Relaxed structures: F-43m YNiBi(110) on I-42d ZnSnSb2(110)

2 cells of YNiBi(110) on 1 of ZnSnSb2(110), with [1-12] along [1-11]; the film is strained by −1.9% and −2.2% in the plane and +1.6% along its normal. The learned potential PET-MAD placed the film on the substrate, for up to three pairs of terminations. DFT then relaxed up to 6 Å on each side of the interface, with the rest of the substrate held and the rest of the film rigid, and the same atoms of each slab alone.

The interface (20 Bi, 20 Ni, 20 Sb, 10 Sn, 20 Y and 10 Zn atoms), relaxed in r2SCAN+rVV10:
100
Lattice="7.7172 0 0 -2.595 7.2678 0 0 0 57.6" pbc="T T F"
Sb 3.665 2.76 7.1
Sb -1.461 6.548 7.06
Zn 3.426 0.208 7.861
Sn 6.096 3.931 7.854
Sb 2.646 6.464 9.447
Zn -2.51 7.201 9.407
Sn 2.552 3.642 9.543
Sb -0.058 2.574 9.706
Sb -1.382 6.269 11.638
Sn 3.859 0 11.775
Zn -1.298 3.634 11.775
Sb 3.919 2.823 11.894
Sb 0.06 2.823 13.879
Sn 0 0 13.998
Zn 2.561 3.634 13.998
Sb 2.484 6.262 14.116
Sb 3.782 2.628 16.101
Zn 3.859 0 16.22
Sn -1.298 3.634 16.22
Sb -1.238 6.457 16.339
Sb 2.621 6.457 18.324
Zn 0 0 18.443
Sn 2.561 3.634 18.443
Sb -0.077 2.628 18.562
Sb -1.375 6.262 20.547
Sn 3.859 0 20.666
Zn -1.298 3.634 20.666
Sb 3.919 2.823 20.785
Sb 0.048 2.823 22.768
Zn 2.534 3.662 22.836
Sn 7.715 0 22.874
Sb 2.478 6.279 23.018
Sb 3.807 2.592 24.869
Sn -1.299 3.647 25.106
Sb -1.232 6.465 25.198
Zn 1.299 7.233 25.168
Sn 2.65 3.653 27.151
Zn 5.055 7.179 27.218
Sb 2.392 6.556 27.434
Sb -0.13 2.705 27.494
Ni -1.257 3.577 29.636
Bi -1.291 6.333 29.57
Y 6.474 0.827 29.711
Bi 3.916 2.654 29.664
Y 1.268 4.548 29.724
Ni 1.293 7.235 29.674
Y 2.554 0.865 31.938
Ni 2.566 3.613 31.937
Y 5.152 4.54 31.926
Bi -0.025 2.711 31.972
Bi 2.539 6.353 31.989
Ni 5.117 7.247 31.975
Bi 3.838 2.715 34.245
Y 6.43 0.889 34.271
Ni 6.413 3.621 34.254
Y 1.276 4.517 34.26
Bi -1.321 6.348 34.267
Ni 1.255 7.25 34.261
Y 2.57 0.887 36.558
Bi -0.021 2.715 36.556
Ni 2.549 3.621 36.558
Y 5.132 4.521 36.558
Bi 2.54 6.348 36.556
Ni 5.11 7.255 36.558
Y 6.429 0.887 38.866
Bi 3.837 2.715 38.864
Ni 6.408 3.621 38.866
Y 1.273 4.521 38.866
Bi -1.319 6.348 38.864
Ni 1.252 7.255 38.866
Y 2.57 0.887 41.174
Bi -0.021 2.715 41.172
Ni 2.549 3.621 41.174
Y 5.132 4.521 41.174
Bi 2.54 6.348 41.172
Ni 5.11 7.255 41.174
Y 6.429 0.887 43.481
Bi 3.837 2.715 43.48
Ni 6.408 3.621 43.481
Y 1.273 4.521 43.481
Bi -1.319 6.348 43.48
Ni 1.252 7.255 43.481
Y 2.57 0.887 45.789
Bi -0.021 2.715 45.787
Ni 2.549 3.621 45.789
Y 5.132 4.521 45.789
Bi 2.54 6.348 45.787
Ni 5.11 7.255 45.789
Y 6.427 0.886 48.113
Bi 3.85 2.706 48.085
Ni 6.407 3.619 48.12
Y 1.271 4.519 48.113
Bi -1.306 6.34 48.085
Ni 1.25 7.253 48.12
Ni 7.648 0.025 50.204
Ni 2.491 3.659 50.204
Y 2.569 0.886 50.376
Y 5.13 4.52 50.376
Bi 0 2.697 50.536
Bi 2.561 6.331 50.536

The strained slab of F-43m YNiBi(110) alone (20 Bi, 20 Ni and 20 Y atoms), relaxed in r2SCAN+rVV10:
60
Lattice="7.7172 0 0 -2.595 7.2678 0 0 0 34.56" pbc="T T F"
Bi 3.8 2.745 6.741
Bi -1.356 6.379 6.741
Y 6.385 0.923 6.969
Y 1.229 4.557 6.97
Ni 3.796 0.028 7.119
Ni 6.357 3.662 7.119
Ni 7.661 0.024 9.205
Y 2.57 0.892 9.187
Bi -0.012 2.712 9.224
Ni 2.505 3.658 9.205
Y 5.131 4.526 9.187
Bi 2.549 6.346 9.224
Y 6.415 0.902 11.519
Bi 3.82 2.731 11.506
Ni 6.403 3.63 11.524
Y 1.259 4.536 11.519
Bi -1.336 6.365 11.506
Ni 1.247 7.264 11.524
Y 2.563 0.897 13.815
Bi -0.028 2.725 13.814
Ni 2.542 3.631 13.816
Y 5.125 4.531 13.815
Bi 2.533 6.359 13.814
Ni 5.103 7.265 13.816
Y 6.422 0.897 16.123
Bi 3.83 2.725 16.121
Ni 6.401 3.631 16.123
Y 1.266 4.531 16.123
Bi -1.326 6.359 16.121
Ni 1.245 7.265 16.123
Y 2.563 0.897 18.431
Bi -0.028 2.725 18.429
Ni 2.542 3.631 18.431
Y 5.125 4.531 18.431
Bi 2.533 6.359 18.429
Ni 5.103 7.265 18.431
Y 6.422 0.897 20.739
Bi 3.83 2.725 20.737
Ni 6.401 3.631 20.739
Y 1.266 4.531 20.739
Bi -1.326 6.359 20.737
Ni 1.245 7.265 20.739
Y 2.563 0.897 23.047
Bi -0.028 2.725 23.045
Ni 2.542 3.631 23.047
Y 5.125 4.531 23.047
Bi 2.533 6.359 23.045
Ni 5.103 7.265 23.047
Bi 3.843 2.716 25.342
Bi -1.313 6.35 25.342
Y 6.42 0.896 25.37
Ni 6.4 3.629 25.378
Y 1.264 4.529 25.37
Ni 1.243 7.263 25.378
Ni 7.641 0.035 27.462
Ni 2.484 3.669 27.462
Y 2.562 0.896 27.634
Y 5.123 4.53 27.634
Bi -0.008 2.707 27.794
Bi 2.554 6.341 27.794
